Relaxed point defects in CeTh3O8 (Pm-3m)

Each is one defect in a periodic cell, named by the atoms that it adds and removes. Nearby atoms may have rearranged, and its site needn't be the most stable one. Unless it was free, the lattice is the bulk crystal's, which may come from another functional.

One Ce vacancy (Ce3O32Th12, charge -4), relaxed in r2SCAN:
47
Lattice="5.5631 -5.5631 -5.5631 5.5631 5.5631 -5.5631 5.5631 -5.5631 5.5631" pbc="T T T"
Th 8.37 -0.003 -8.37
O 7.095 4.024 -7.094
O 9.757 -1.374 -6.912
O 12.494 -1.372 -6.911
O 6.935 1.342 -6.934
O 9.758 1.365 -6.91
Th 8.317 -2.813 -5.565
Th 13.932 -2.81 -5.563
Ce 5.562 -0.005 -5.562
Ce 11.126 -0.004 -5.565
Th 8.321 2.803 -5.563
O 9.778 -4.198 -4.195
O 12.472 -4.197 -4.194
O 6.931 -1.353 -4.196
O 9.753 -1.374 -4.216
O 12.494 -1.372 -4.217
O 4.194 1.346 -4.195
O 6.932 1.343 -4.194
O 9.757 1.364 -4.216
O 7.093 -4.037 -4.029
O 15.156 -4.031 -4.034
O 4.033 4.03 -4.033
O 7.102 4.022 -4.029
Th 8.32 -5.569 -2.806
Th 5.56 -2.811 -2.808
Th 11.127 -2.76 -2.756
Th 2.755 -0.004 -2.755
Th 8.367 -0.004 -2.758
Th 5.563 2.805 -2.808
O 9.596 -1.535 -1.535
O 9.586 1.533 -1.536
O 9.757 -6.915 -1.37
O 12.495 -6.915 -1.371
O 9.756 -4.22 -1.37
O 4.215 -1.374 -1.37
O 6.91 -1.373 -1.37
O 4.213 1.364 -1.369
O 6.909 1.367 -1.369
O 6.935 -4.198 -1.348
Th 8.371 -2.758 -0.001
Ce 5.562 -0.005 -0.002
O 6.931 -4.197 1.348
O 9.753 -6.912 1.37
O 4.218 -1.375 1.37
O 6.913 -1.371 1.368
Th 5.563 -2.811 2.807
O 7.091 -4.038 4.032

One Ce vacancy (Ce3O32Th12, charge -3, atomic moments summing to 0.9 μB), relaxed in r2SCAN:
47
Lattice="5.5631 -5.5631 -5.5631 5.5631 5.5631 -5.5631 5.5631 -5.5631 5.5631" pbc="T T T"
O 7.08 4.035 -7.081
O 9.756 -1.376 -6.918
O 12.496 -1.375 -6.917
O 6.937 1.345 -6.937
O 9.756 1.367 -6.915
Th 8.326 -2.807 -5.564
Th 13.922 -2.804 -5.565
Ce 5.562 -0.004 -5.563
Ce 11.126 -0.004 -5.564
O 9.773 -4.197 -4.194
O 12.477 -4.195 -4.193
O 6.933 -1.355 -4.193
O 9.753 -1.377 -4.212
O 12.495 -1.375 -4.212
O 4.193 1.35 -4.192
O 6.933 1.348 -4.192
O 9.756 1.367 -4.211
O 7.077 -4.048 -4.044
O 7.086 4.039 -4.047
Th 8.327 -5.568 -2.799
Th 13.926 -5.567 -2.801
Th 5.562 -2.805 -2.798
Th 11.126 -2.766 -2.767
Th 8.361 -0.003 -2.766
Th 5.563 2.8 -2.8
O 9.611 -1.523 -1.521
O 1.513 1.51 -1.514
O 9.602 1.517 -1.518
O 9.755 -6.92 -1.372
O 12.496 -6.921 -1.372
O 6.935 -4.194 -1.352
O 9.755 -4.216 -1.372
O 4.21 -1.376 -1.371
O 6.915 -1.374 -1.371
O 4.208 1.367 -1.37
O 6.913 1.369 -1.372
Th 2.766 -2.767 0.001
Th 8.362 -2.764 0
Ce 5.562 -0.004 -0.001
O 9.751 -6.916 1.372
O 6.932 -4.195 1.354
O 4.211 -1.377 1.371
O 6.917 -1.374 1.369
O 9.608 -9.605 1.517
O 9.612 -1.518 1.513
Th 8.325 -5.567 2.8
Th 5.562 -2.807 2.799

One Th vacancy (Ce4O32Th11, charge -4), relaxed in r2SCAN:
47
Lattice="5.5631 -5.5631 -5.5631 5.5631 5.5631 -5.5631 5.5631 -5.5631 5.5631" pbc="T T T"
Th 8.386 0.026 -8.348
O 9.744 -4.151 -6.954
O 12.506 -4.151 -6.957
O 9.746 -1.417 -6.956
O 12.505 -1.417 -6.954
O 9.655 1.238 -6.806
Ce 5.563 -5.519 -5.518
Th 8.304 -2.785 -5.537
Ce 5.563 -0.049 -5.518
O 7.039 -4.33 -4.324
O 15.217 -4.324 -4.326
O 7.034 -1.245 -4.323
O 9.747 -6.958 -4.151
O 9.756 -4.177 -4.173
O 12.498 -4.173 -4.173
O 9.751 -1.395 -4.173
O 12.497 -1.392 -4.175
O 4.182 1.412 -4.174
O 6.94 1.41 -4.175
O 4.184 4.146 -4.174
O 6.946 4.145 -4.175
O 12.509 -6.956 -4.148
Th 8.304 -5.54 -2.783
Th 11.126 -2.784 -2.783
Th 2.821 -0.03 -2.783
Th 8.301 -0.033 -2.782
Th 5.563 2.78 -2.783
O 9.746 -6.957 -1.416
O 12.504 -6.957 -1.412
O 9.754 -4.175 -1.392
O 12.501 -4.174 -1.394
O 9.753 -1.395 -1.394
O 12.496 -1.394 -1.393
O 7.044 -4.331 -1.238
O 4.085 -1.24 -1.243
O 7.034 -1.245 -1.239
Th 8.383 -8.349 0.024
Ce 5.562 -5.519 -0.047
Th 2.822 -2.783 -0.03
Th 8.304 -2.783 -0.028
Ce 5.561 -0.049 -0.048
O 9.645 -6.8 1.234
O 4.183 -4.176 1.412
O 6.94 -4.175 1.412
Th 5.563 -2.784 2.781
O 4.181 -4.176 4.147
O 6.943 -4.175 4.146

One Th vacancy (Ce4O32Th11, charge -3, atomic moments summing to 0.9 μB), relaxed in r2SCAN:
47
Lattice="5.5631 -5.5631 -5.5631 5.5631 5.5631 -5.5631 5.5631 -5.5631 5.5631" pbc="T T T"
Th 8.38 0.023 -8.346
O 9.741 -4.155 -6.951
O 12.509 -4.155 -6.954
O 9.745 -1.412 -6.954
O 12.506 -1.412 -6.953
O 9.667 1.251 -6.819
Ce 5.563 -5.533 -5.533
Th 8.308 -2.785 -5.542
Ce 5.562 -0.036 -5.532
O 7.024 -4.317 -4.312
O 15.23 -4.313 -4.313
O 7.021 -1.258 -4.31
O 9.745 -6.954 -4.155
O 12.509 -6.953 -4.155
O 9.752 -4.178 -4.174
O 12.501 -4.177 -4.174
O 9.749 -1.391 -4.175
O 12.501 -1.39 -4.176
O 4.181 1.407 -4.176
O 6.942 1.405 -4.177
O 6.948 4.149 -4.177
O 4.18 4.15 -4.176
Th 8.31 -5.542 -2.782
Th 11.126 -2.785 -2.782
Th 2.816 -0.027 -2.784
Th 8.307 -0.029 -2.783
Th 5.562 2.779 -2.783
O 9.745 -6.954 -1.41
O 12.505 -6.953 -1.408
O 9.75 -4.179 -1.39
O 12.503 -4.178 -1.392
O 9.75 -1.392 -1.393
O 12.5 -1.391 -1.392
O 7.026 -4.315 -1.255
O 4.1 -1.252 -1.255
O 7.02 -1.256 -1.253
Th 8.38 -8.347 0.02
Ce 5.563 -5.532 -0.034
Th 2.817 -2.784 -0.025
Th 8.309 -2.785 -0.023
Ce 5.561 -0.036 -0.032
O 9.663 -6.817 1.251
O 4.183 -4.179 1.406
O 6.942 -4.178 1.406
Th 5.562 -2.784 2.78
O 4.181 -4.18 4.153
O 6.944 -4.178 4.151

One interstitial O atom (Ce4O33Th12, charge -1, atomic moments summing to 0.9 μB), loosely relaxed in r2SCAN:
49
Lattice="5.5631 -5.5631 -5.5631 5.5631 5.5631 -5.5631 5.5631 -5.5631 5.5631" pbc="T T T"
O 9.741 -4.166 -6.953
O 6.961 -1.386 -6.96
O 9.746 -1.38 -6.973
O 6.948 -4.178 -6.92
Th 13.914 -2.793 -5.564
Th 8.362 -2.774 -5.543
O 9.822 -4.25 -4.256
O 6.876 -1.293 -4.269
O 9.82 -1.298 -4.279
O 9.739 -6.951 -4.168
O 6.948 -6.916 -4.18
O 4.216 -4.185 -4.185
O 6.933 -4.194 -4.2
O 12.523 -4.189 -4.189
O 4.173 -1.394 -4.168
O 12.519 -1.403 -4.174
O 6.948 1.404 -4.187
O 9.729 1.393 -4.179
Th 13.913 -5.564 -2.795
Th 8.363 -5.54 -2.776
Th 5.609 -2.765 -2.769
O 8.351 -2.782 -2.784
Th 11.083 -2.802 -2.802
Th 2.779 -0.003 -2.776
Th 8.329 -0.027 -2.794
Th 5.563 2.783 -2.79
O 6.964 -6.96 -1.392
O 9.745 -6.972 -1.384
O 4.173 -4.164 -1.396
O 12.519 -4.173 -1.404
O 4.169 -1.379 -1.383
O 9.76 -1.373 -1.371
O 12.476 -1.382 -1.385
O 9.745 1.348 -1.391
O 6.954 1.384 -1.404
O 6.873 -4.268 -1.294
O 9.818 -4.276 -1.3
O 6.869 -1.317 -1.315
Ce 5.565 -5.565 -0.004
Ce 11.128 -5.565 -0.003
Th 2.778 -2.773 -0.006
Th 8.331 -2.793 -0.027
Ce 5.564 -0.002 -0.004
O 9.745 -1.388 1.349
O 6.946 -4.187 1.402
O 9.731 -4.18 1.39
O 6.951 -1.401 1.383
Th 5.566 -2.786 2.782
Ce 5.565 -5.565 5.559

One interstitial Ce atom (Ce5O32Th12, charge +3, atomic moments summing to 0.9 μB), loosely relaxed in r2SCAN:
49
Lattice="5.5631 -5.5631 -5.5631 5.5631 5.5631 -5.5631 5.5631 -5.5631 5.5631" pbc="T T T"
O 9.758 -1.353 -6.952
O 12.489 -1.388 -6.912
O 9.756 1.347 -6.949
Th 13.907 -2.799 -5.564
Th 8.339 -2.525 -5.567
Ce 11.123 -0.003 -5.564
Th 8.342 2.516 -5.56
O 6.982 -4.197 -4.197
O 9.702 -4.198 -4.196
O 12.525 -4.172 -4.17
O 15.29 -4.171 -4.171
O 6.928 -1.354 -4.178
O 9.753 -1.356 -4.177
O 12.491 -1.388 -4.214
O 6.926 1.345 -4.177
O 9.758 1.345 -4.177
Th 13.908 -5.565 -2.798
Th 5.56 -2.782 -2.782
Th 11.125 -2.783 -2.782
Th 8.343 -0.003 -2.767
Th 5.562 2.779 -2.783
Th 8.342 -5.567 -2.527
O 9.758 -6.952 -1.352
O 12.489 -6.913 -1.388
O 6.93 -4.178 -1.355
O 9.757 -4.179 -1.353
O 12.494 -4.213 -1.389
O 1.42 -1.367 -1.368
O 4.137 -1.371 -1.371
O 6.962 -1.395 -1.394
O 9.727 -1.394 -1.395
O 1.421 1.372 -1.376
O 4.136 1.369 -1.375
O 6.965 1.391 -1.393
O 9.723 1.39 -1.393
Ce 11.123 -5.565 -0.003
Th 8.345 -2.767 -0.003
Ce 2.786 -0.007 -0.007
Ce 5.821 -0.002 0
Ce 10.874 0 0
O 9.754 -6.95 1.349
O 6.926 -4.177 1.345
O 9.758 -4.177 1.346
O 1.424 -1.374 1.373
O 4.139 -1.375 1.37
O 6.967 -1.394 1.391
O 9.723 -1.393 1.391
Th 8.34 -5.561 2.518
Th 5.561 -2.783 2.78

One interstitial Th atom (Ce4O32Th13, charge +4), loosely relaxed in r2SCAN:
49
Lattice="5.5631 -5.5631 -5.5631 5.5631 5.5631 -5.5631 5.5631 -5.5631 5.5631" pbc="T T T"
O 9.758 -1.348 -6.958
O 9.759 1.341 -6.955
O 12.489 -1.394 -6.906
Ce 11.421 -5.562 -5.558
Th 13.906 -2.789 -5.565
Th 8.34 -2.48 -5.565
Ce 5.564 -0.003 -5.563
Ce 11.123 -0.004 -5.57
Th 8.343 2.471 -5.563
O 6.971 -4.194 -4.195
O 9.717 -4.196 -4.195
O 12.524 -4.189 -4.187
O 15.291 -4.189 -4.189
O 12.491 -1.391 -4.219
O 6.927 -1.347 -4.172
O 9.759 -1.347 -4.174
O 6.926 1.342 -4.17
O 9.763 1.34 -4.173
Th 13.906 -5.564 -2.784
Th 5.563 -2.783 -2.784
Th 11.122 -2.785 -2.783
Th 8.344 -0.006 -2.78
Th 5.56 2.78 -2.78
Th 8.338 -5.565 -2.484
O 12.486 -6.907 -1.392
O 12.491 -4.219 -1.393
O 1.403 -1.371 -1.37
O 4.147 -1.378 -1.377
O 6.956 -1.376 -1.374
O 9.725 -1.379 -1.38
O 1.409 1.375 -1.376
O 4.15 1.371 -1.377
O 6.963 1.372 -1.376
O 9.723 1.373 -1.378
O 9.759 -6.955 -1.346
O 6.929 -4.172 -1.346
O 9.76 -4.177 -1.344
Th 8.345 -2.778 -0.004
Th 2.784 -0.003 -0.004
Ce 10.827 -0.002 -0.007
O 9.755 -6.955 1.342
O 6.924 -4.174 1.34
O 9.761 -4.172 1.339
O 1.413 -1.377 1.376
O 4.152 -1.378 1.371
O 6.964 -1.377 1.374
O 9.725 -1.376 1.374
Th 8.347 -5.559 2.481
Th 5.563 -2.782 2.782

One interstitial Th atom (Ce4O32Th13, charge +3, atomic moments summing to 0.9 μB), loosely relaxed in r2SCAN:
49
Lattice="5.5631 -5.5631 -5.5631 5.5631 5.5631 -5.5631 5.5631 -5.5631 5.5631" pbc="T T T"
O 9.759 -1.347 -6.954
O 9.757 1.342 -6.951
O 12.49 -1.389 -6.907
Th 13.906 -2.802 -5.564
Th 8.342 -2.484 -5.568
Ce 11.123 -0.003 -5.563
Th 8.344 2.479 -5.561
O 6.982 -4.185 -4.184
O 9.706 -4.186 -4.186
O 12.53 -4.172 -4.169
O 15.283 -4.169 -4.17
O 12.492 -1.39 -4.22
O 6.929 -1.348 -4.177
O 9.753 -1.349 -4.174
O 6.927 1.342 -4.175
O 9.758 1.341 -4.175
Th 13.909 -5.565 -2.801
Th 5.561 -2.783 -2.782
Th 11.126 -2.782 -2.782
Th 8.341 -0.002 -2.764
Th 5.562 2.78 -2.784
Th 8.344 -5.568 -2.489
O 12.49 -6.909 -1.391
O 12.496 -4.218 -1.392
O 1.416 -1.38 -1.379
O 4.14 -1.383 -1.383
O 6.966 -1.398 -1.396
O 9.719 -1.396 -1.398
O 1.419 1.382 -1.385
O 4.139 1.381 -1.387
O 6.97 1.393 -1.395
O 9.716 1.392 -1.395
O 9.757 -6.955 -1.347
O 6.932 -4.178 -1.348
O 9.755 -4.176 -1.348
Ce 11.124 -5.564 -0.004
Th 8.343 -2.765 -0.002
Th 2.781 -0.003 -0.002
Ce 5.852 -0.002 -0.001
Ce 10.836 -0.001 -0.002
O 9.754 -6.953 1.344
O 6.927 -4.176 1.342
O 9.757 -4.176 1.342
O 1.422 -1.385 1.385
O 4.142 -1.386 1.38
O 6.971 -1.396 1.393
O 9.717 -1.396 1.392
Th 8.34 -5.563 2.484
Th 5.562 -2.784 2.78

O in place of one Ce atom (Ce3O33Th12, charge +2), loosely relaxed in r2SCAN:
48
Lattice="5.5631 -5.5631 -5.5631 5.5631 5.5631 -5.5631 5.5631 -5.5631 5.5631" pbc="T T T"
O 15.129 -4.004 -7.107
O 9.714 -1.422 -7.055
O 7.078 4.008 -7.078
O 12.464 -1.401 -6.922
O 9.727 1.342 -6.91
Th 8.305 -2.827 -5.572
Ce 11.082 -0.038 -5.569
O 9.769 -4.234 -4.216
O 12.462 -4.212 -4.2
O 6.906 -1.363 -4.211
O 12.466 -1.398 -4.225
O 6.915 1.328 -4.191
O 9.734 1.346 -4.229
O 7.006 -4.113 -4.102
O 9.704 -1.429 -4.085
O 7.08 4.02 -4.073
Th 8.315 -5.578 -2.829
Th 5.559 -2.811 -2.832
Th 11.185 -2.837 -2.838
Th 2.75 -0.013 -2.751
Th 8.305 0.053 -2.829
Th 11.123 -8.374 -2.745
Th 13.872 -5.512 -2.749
Th 5.621 2.733 -2.747
O 12.464 -6.929 -1.36
O 9.742 -6.845 -1.383
O 6.874 -4.245 -1.368
O 12.476 -4.242 -1.393
O 9.683 -4.052 -1.422
O 4.268 -1.403 -1.38
O 7.064 -1.437 -1.402
O 4.195 1.329 -1.359
O 6.893 1.347 -1.384
O 9.904 -1.213 -1.112
Th 8.357 -8.337 -0.013
Ce 11.127 -5.569 -0.009
Th 8.2 -2.948 -0.005
Th 2.787 -2.775 -0.007
O 10.239 -0.472 -0.004
Ce 5.577 -0.02 -0.008
O 9.895 -1.215 1.108
O 9.74 -6.84 1.356
O 6.872 -4.244 1.353
O 9.691 -4.049 1.405
O 4.262 -1.401 1.357
O 7.071 -1.429 1.395
O 9.578 -9.564 1.518
O 7.014 -4.113 4.088

O in place of one Ce atom (Ce3O33Th12, charge -2), loosely relaxed in r2SCAN:
48
Lattice="5.5631 -5.5631 -5.5631 5.5631 5.5631 -5.5631 5.5631 -5.5631 5.5631" pbc="T T T"
Th 8.34 -0.086 -8.337
O 7.107 4.004 -7.097
O 9.726 1.384 -7.031
O 9.748 -1.376 -6.907
O 12.46 -1.339 -6.901
O 6.922 1.309 -6.921
O 15.338 -4.271 -6.762
Th 8.347 -2.837 -5.562
Th 13.807 -2.694 -5.564
Ce 5.565 -0.013 -5.564
Ce 11.108 0.006 -5.564
Th 8.312 2.799 -5.564
O 15.342 -4.261 -4.356
O 9.828 -4.208 -4.195
O 12.586 -4.161 -4.162
O 6.938 -1.364 -4.182
O 9.748 -1.366 -4.23
O 12.463 -1.347 -4.221
O 4.196 1.289 -4.197
O 6.915 1.305 -4.218
O 9.725 1.391 -4.091
O 7.133 -4.025 -3.995
O 7.118 3.999 -4.024
Th 8.333 -5.581 -2.821
Th 5.626 -2.786 -2.769
Th 8.338 -0.085 -2.794
Th 5.571 2.785 -2.828
Th 11.136 -2.781 -2.74
Th 2.77 -0.021 -2.742
O 9.572 -1.584 -1.559
O 1.574 1.54 -1.571
O 9.718 -7.035 -1.404
O 12.5 -6.926 -1.381
O 9.762 -4.28 -1.36
O 4.242 -1.372 -1.355
O 6.908 -1.372 -1.375
O 4.268 1.351 -1.362
O 7.028 1.413 -1.417
O 6.922 -4.192 -1.336
O 10.632 -10.029 0.002
Th 8.382 -2.798 0
Ce 5.564 -0.01 0.003
O 6.916 -4.199 1.336
O 9.717 -7.031 1.398
O 4.247 -1.365 1.352
O 6.912 -1.383 1.381
O 9.576 -1.575 1.546
Th 5.625 -2.786 2.769

O in place of one Ce atom (Ce3O33Th12, charge -4), loosely relaxed in r2SCAN:
48
Lattice="5.5631 -5.5631 -5.5631 5.5631 5.5631 -5.5631 5.5631 -5.5631 5.5631" pbc="T T T"
O 9.528 -1.698 -9.384
Th 8.409 -0.002 -8.366
Th 11.17 -2.778 -8.333
O 7.085 -4.049 -7.074
O 7.123 3.998 -7.121
O 6.988 -1.354 -6.96
O 6.949 1.333 -6.929
O 9.812 -1.349 -6.819
Th 8.338 -2.806 -5.559
Ce 5.578 0.004 -5.564
O 9.829 -4.232 -4.222
O 12.516 -4.176 -4.175
O 4.19 -1.373 -4.173
O 6.931 -1.329 -4.234
O 4.236 1.298 -4.222
O 6.973 1.36 -4.167
O 4.074 -4.059 -4.06
O 9.75 -1.426 -4.119
O 7.087 -7.077 -4.048
O 7.145 -4.019 -4.013
Th 11.171 -8.337 -2.774
Th 8.341 -5.564 -2.799
Th 5.577 -2.82 -2.817
Th 11.202 -2.81 -2.806
Th 8.361 0.031 -2.759
Th 2.773 0.001 -2.749
O 9.518 -9.381 -1.703
O 6.904 -1.454 -1.452
O 4.194 -4.178 -1.373
O 9.754 -4.128 -1.414
O 4.226 -1.357 -1.353
O 9.768 -1.449 -1.437
O 4.217 1.37 -1.38
O 6.987 -6.966 -1.35
O 9.816 -6.82 -1.341
O 6.935 -4.239 -1.328
O 6.9 1.333 -1.345
O 9.152 -0.494 -0.497
Th 8.408 -8.367 0.002
Ce 5.578 -5.567 0.007
Th 2.776 -2.754 0.007
Th 8.362 -2.758 0.037
Ce 5.579 -0.024 -0.02
O 6.947 -6.931 1.337
O 4.233 -4.229 1.298
O 6.903 -1.346 1.339
O 6.973 -4.17 1.365
O 4.22 -1.388 1.376

O in place of one Ce atom (Ce3O33Th12, charge -1, atomic moments summing to 0.9 μB), loosely relaxed in r2SCAN:
48
Lattice="5.5631 -5.5631 -5.5631 5.5631 5.5631 -5.5631 5.5631 -5.5631 5.5631" pbc="T T T"
Th 8.319 -0.081 -8.3
O 7.112 -4.02 -7.104
O 9.723 1.402 -7.058
O 7.091 4.034 -7.085
O 12.654 -4.136 -6.981
O 9.839 -4.194 -6.925
O 9.742 -1.355 -6.903
O 6.918 1.324 -6.916
O 15.474 -4.35 -6.67
Ce 11.125 -5.56 -5.562
O 16.042 -4.934 -5.572
Th 8.35 -2.827 -5.563
Ce 11.1 0.025 -5.563
Th 8.3 2.821 -5.56
O 15.489 -4.368 -4.467
O 12.473 -6.923 -4.189
O 9.844 -4.194 -4.2
O 12.656 -4.136 -4.156
O 9.734 -1.356 -4.224
O 6.925 -1.345 -4.191
O 6.914 1.327 -4.216
O 7.112 -4.014 -4.014
Th 8.328 -5.569 -2.833
Th 8.319 -0.078 -2.83
Th 5.569 2.798 -2.839
Th 5.644 -2.754 -2.737
Th 11.131 -2.765 -2.726
Th 2.765 -0.004 -2.729
O 9.581 -1.548 -1.545
O 9.707 -7.089 -1.406
O 6.881 -6.881 -1.35
O 12.488 -6.911 -1.381
O 9.755 -4.279 -1.365
O 6.912 -1.361 -1.377
O 6.921 -4.171 -1.336
O 4.239 -1.353 -1.346
Th 8.202 -8.197 -0.002
Ce 11.121 -5.559 0
Th 8.394 -2.792 0.001
O 6.882 -6.882 1.35
O 6.917 -4.173 1.342
O 9.699 -7.098 1.418
O 9.758 -4.282 1.364
O 4.235 -1.351 1.352
O 4.167 -4.162 1.49
O 9.576 -1.553 1.546
O 1.529 -1.525 1.519
Th 5.644 -2.756 2.737

O in place of one Ce atom (Ce3O33Th12, charge -3, atomic moments summing to 0.9 μB), loosely relaxed in r2SCAN:
48
Lattice="5.5631 -5.5631 -5.5631 5.5631 5.5631 -5.5631 5.5631 -5.5631 5.5631" pbc="T T T"
O 9.538 -1.695 -9.41
Th 8.407 -0.014 -8.369
Th 11.164 -2.774 -8.34
O 6.97 -1.366 -6.957
O 9.803 -1.364 -6.799
Th 8.329 -2.825 -5.566
Ce 5.58 -0.008 -5.575
O 9.779 1.333 -4.283
O 9.839 -4.233 -4.224
O 12.525 -4.187 -4.189
O 4.193 -1.399 -4.187
O 12.505 -1.383 -4.243
O 6.931 -1.32 -4.239
O 6.963 1.367 -4.192
O 4.101 -4.093 -4.093
O 7.139 -4.019 -4.016
O 9.73 -1.435 -4.017
Th 11.164 -8.341 -2.77
Th 8.329 -5.571 -2.822
Th 5.578 -2.831 -2.83
Th 11.22 -2.827 -2.822
Th 8.338 0.072 -2.833
Th 2.777 -0.015 -2.749
O 9.553 -9.424 -1.682
O 12.676 -1.567 -1.562
O 7.032 -1.465 -1.46
O 1.535 1.507 -1.519
O 6.973 -6.966 -1.366
O 9.8 -6.801 -1.359
O 4.197 -4.196 -1.396
O 12.507 -4.242 -1.389
O 9.731 -4.025 -1.423
O 4.264 -1.377 -1.37
O 6.901 1.332 -1.373
O 4.214 1.35 -1.375
O 6.932 -4.246 -1.318
O 9.923 -1.153 -1.142
O 8.989 -0.447 -0.446
Th 8.409 -8.372 -0.012
Ce 5.577 -5.578 -0.004
Th 2.773 -2.752 -0.011
Ce 5.578 -0.022 -0.019
Th 8.337 -2.841 0.077
O 9.782 -4.288 1.338
O 6.895 -1.371 1.335
O 6.96 -4.196 1.366
O 4.21 -1.387 1.362
O 1.522 -1.509 1.499

O in place of one Th atom (Ce4O33Th11, charge -2), loosely relaxed in r2SCAN:
48
Lattice="5.5631 -5.5631 -5.5631 5.5631 5.5631 -5.5631 5.5631 -5.5631 5.5631" pbc="T T T"
Th 8.364 -0.004 -8.286
O 9.724 -4.131 -6.98
O 9.738 -1.429 -6.974
O 12.482 -1.429 -7.005
O 15.282 -4.203 -6.867
O 9.644 1.202 -6.756
Th 13.823 -2.784 -5.652
Ce 5.675 0.004 -5.566
Th 8.346 -2.785 -5.529
O 7.07 -1.212 -4.353
O 7.071 -4.354 -4.346
O 15.308 -6.854 -4.204
O 9.802 -4.178 -4.186
O 12.589 -4.194 -4.201
O 9.797 -1.396 -4.181
O 6.95 1.421 -4.198
O 6.945 4.141 -4.207
O 9.746 -6.965 -4.091
O 12.505 -6.966 -4.125
O 4.275 -3.979 -4.116
O 4.268 -1.598 -4.112
O 4.728 -2.789 -3.368
Th 11.119 -8.348 -2.757
Th 8.326 -5.521 -2.775
Th 11.143 -2.785 -2.798
Th 8.324 -0.047 -2.774
Th 5.539 2.777 -2.819
Th 2.8 0.001 -2.725
O 12.514 -6.942 -1.414
O 9.787 -4.156 -1.413
O 12.508 -4.187 -1.389
O 9.794 -1.408 -1.409
O 6.912 1.414 -1.431
O 9.728 -6.919 -1.297
O 7.058 -4.335 -1.22
O 4.085 -1.202 -1.19
O 7.057 -1.245 -1.228
Ce 5.572 -5.505 -0.031
Th 2.856 -2.785 0.001
Th 8.303 -2.785 -0.039
Ce 5.578 -0.065 -0.03
Ce 0.113 -0.009 -0.002
O 7.023 -6.93 1.353
O 9.755 -4.288 1.352
O 6.95 -4.155 1.446
O 4.195 -4.174 1.464
O 6.949 -6.949 4.17
O 6.944 -4.194 4.154

O in place of one Th atom (Ce4O33Th11, charge -4), loosely relaxed in r2SCAN:
48
Lattice="5.5631 -5.5631 -5.5631 5.5631 5.5631 -5.5631 5.5631 -5.5631 5.5631" pbc="T T T"
O 9.747 -1.386 -9.68
Th 11.126 -2.778 -8.344
Th 8.301 -0.051 -8.233
O 12.5 -1.383 -6.975
O 6.971 4.15 -6.956
O 9.747 -4.145 -6.944
O 12.496 -4.122 -6.936
O 6.93 -1.43 -6.924
O 9.749 -1.419 -6.912
O 6.925 1.36 -6.907
O 9.645 1.232 -6.808
Ce 5.655 -5.559 -5.533
Th 8.348 -2.788 -5.507
Ce 5.571 -0.052 -5.46
O 7.327 -4.434 -4.396
O 14.914 -4.296 -4.291
O 7.039 -1.245 -4.285
O 9.862 -4.179 -4.155
O 12.495 -4.192 -4.153
O 5.185 -3.848 -4.238
O 12.478 -1.375 -4.187
O 4.198 1.432 -4.157
O 6.949 4.118 -4.183
O 9.754 -6.976 -4.123
O 12.507 -6.971 -4.1
O 9.752 -1.399 -4.134
O 6.958 1.405 -4.144
Th 8.369 -5.537 -2.764
Th 11.141 -2.787 -2.768
Th 2.833 -0.02 -2.761
Th 8.319 -0.027 -2.75
O 9.757 -6.942 -1.395
O 9.762 -4.162 -1.372
O 9.786 -1.391 -1.36
O 9.717 1.405 -1.411
O 7.054 -4.313 -1.225
O 4.112 -1.236 -1.221
O 7.066 -1.225 -1.198
Th 8.322 -8.257 -0.025
Ce 5.572 -5.491 -0.037
Th 2.845 -2.785 -0.012
Th 8.323 -2.773 -0.004
Ce 5.581 -0.031 -0.009
O 9.61 -6.757 1.244
O 4.205 -4.187 1.408
O 6.957 -4.17 1.427
Th 5.558 -2.814 2.807
O 6.945 -4.199 4.143

O in place of one Th atom (Ce4O33Th11, charge -1, atomic moments summing to 0.9 μB), loosely relaxed in r2SCAN:
48
Lattice="5.5631 -5.5631 -5.5631 5.5631 5.5631 -5.5631 5.5631 -5.5631 5.5631" pbc="T T T"
Th 8.344 -0.038 -8.272
O 9.712 -4.13 -6.982
O 9.723 -1.429 -6.983
O 12.463 -1.422 -7.022
O 15.282 -4.215 -6.8
O 9.65 1.225 -6.776
Th 13.779 -2.784 -5.696
Ce 5.684 0.049 -5.592
Th 8.338 -2.785 -5.524
O 7.047 -4.346 -4.344
O 7.047 -1.225 -4.347
O 15.304 -6.823 -4.214
O 9.812 -4.179 -4.195
O 12.639 -4.195 -4.21
O 9.806 -1.394 -4.194
O 6.936 1.419 -4.213
O 6.937 4.14 -4.225
O 9.736 -6.964 -4.08
O 12.496 -6.974 -4.128
O 4.358 -3.895 -3.999
O 4.356 -1.678 -3.995
O 4.845 -2.786 -3.352
Th 11.11 -8.347 -2.756
Th 8.313 -5.512 -2.786
Th 11.143 -2.785 -2.81
Th 8.312 -0.06 -2.785
Th 5.527 2.779 -2.83
Th 2.779 0.034 -2.709
O 6.9 1.409 -1.452
O 12.502 -6.936 -1.416
O 9.789 -4.159 -1.421
O 12.508 -4.183 -1.4
O 9.788 -1.415 -1.421
O 12.504 -1.387 -1.404
O 9.722 -6.922 -1.235
O 7.043 -4.32 -1.242
O 7.036 -1.257 -1.243
O 4.086 -1.222 -1.214
Ce 5.565 -5.49 -0.041
Th 2.857 -2.784 0.003
Th 8.287 -2.785 -0.049
Ce 0.12 -0.056 -0.029
Ce 5.566 -0.08 -0.039
O 7.077 -6.93 1.344
O 9.749 -4.31 1.348
O 6.935 -4.155 1.437
O 4.18 -4.171 1.478
O 6.939 -4.192 4.148
